Relaxed surfaces of TaTi3O8 (P-4m2)

Miller indices refer to the conventional cell with roughly a = 3.9 Å, c = 9.7 Å. A slab's termination, or an adsorbate's site, needn't be the most stable one. Unless it was free, the lattice is the bulk crystal's, which may come from another functional.

A (201) slab (48 O, 6 Ta and 18 Ti atoms, net moment 2.4 μB), relaxed in r2SCAN with the first 30 atoms held:
72
Lattice="3.8529 0 0 0 19.5941 0 0 0 26.5491" pbc="T T F"
O 0 10.621 11.066
O 1.926 1.63 11.228
Ti 1.926 11.146 11.171
O 1.926 13.003 11.544
Ti 1.926 3.573 11.617
O 0 3.939 11.691
O 1.926 5.515 12.007
Ti 0 5.797 12.063
O 0 16.118 12.168
O 0 7.902 12.486
Ta 0 18.079 12.562
O 1.926 18.458 12.638
O 0 0.445 12.955
Ti 1.926 0.97 13.06
O 1.926 11.048 13.117
O 1.926 2.827 13.433
Ti 1.926 12.991 13.506
O 0 13.357 13.58
O 1.926 14.934 13.896
Ti 0 15.215 13.952
O 0 5.942 14.057
O 0 17.32 14.374
Ta 0 7.903 14.451
O 1.926 8.283 14.527
O 0 9.864 14.844
Ti 1.926 10.388 14.949
O 1.926 0.872 15.005
O 1.926 12.246 15.321
Ti 1.926 2.815 15.395
O 0 3.182 15.468
O 1.926 2.569 7.494
O 0 4.767 7.718
Ti 1.926 4.336 7.979
O 1.926 6.378 8.091
Ti 0 6.62 8.45
O 0 16.959 8.372
O 1.926 19.201 8.588
O 0 8.493 8.714
Ta 0 18.758 8.845
O 0 1.191 9.073
Ti 1.926 1.739 9.139
O 1.926 11.888 9.406
O 0 14.097 9.586
O 1.926 3.684 9.673
Ti 1.926 13.621 9.813
O 1.926 15.715 10.07
Ti 0 15.942 10.054
O 0 6.616 10.299
Ta 0 8.692 10.583
O 0 18.194 10.591
O 1.926 9.045 10.759
O 1.926 4.77 15.799
Ti 0 5.005 15.924
O 0 15.318 15.885
O 0 7.286 16.337
Ta 0 17.317 16.449
O 1.926 17.71 16.417
Ti 1.926 0.303 16.722
O 1.926 10.158 16.892
O 0 19.291 16.919
O 1.926 1.982 17.18
Ti 1.926 12.243 17.394
O 0 12.577 17.39
Ti 0 14.555 17.57
O 1.926 14.156 17.791
O 0 5.261 17.868
O 0 16.393 18.084
Ta 0 7.088 18.169
O 1.926 7.38 18.596
Ti 1.926 9.638 18.607
O 0 9.056 18.872
O 1.926 11.336 19.081
